Relaxed crystal structures

TaW3BeB3 (Pmm2), relaxed in r2SCAN:
{"group": "Pmm2", "cell": {"a": 3.147, "b": 3.212, "c": 8.538}, "sites": [["Ta", "1a", 0, 0, 0], ["W", "1b", 0, 0.5, 0.4933], ["W", "1c", 0.5, 0, 0.2895], ["W", "1d", 0.5, 0.5, 0.7883], ["Be", "1a", 0, 0, 0.7056], ["B", "1b", 0, 0.5, 0.2065], ["B", "1c", 0.5, 0, 0.5756], ["B", "1d", 0.5, 0.5, 0.0856]]}

TiTaSnC (P63mc), relaxed in r2SCAN:
{"group": "P6_3mc", "cell": {"a": 3.169, "c": 13.916}, "sites": [["Ti", "2b", "1/3", "2/3", 0], ["Ta", "2b", "1/3", "2/3", 0.3327], ["Sn", "2b", "1/3", "2/3", 0.6647], ["C", "2a", 0, 0, 0.4202]]}

Ta5Ga3 (I4/mcm), relaxed in PBEsol:
{"group": "I4/mcm", "cell": {"a": 10.163, "c": 5.058}, "sites": [["Ta", "4b", 0, 0.5, 0.25], ["Ta", "16k", 0.0757, 0.2216, 0], ["Ga", "4a", 0, 0, 0.25], ["Ga", "8h", 0.1656, 0.6656, 0]]}
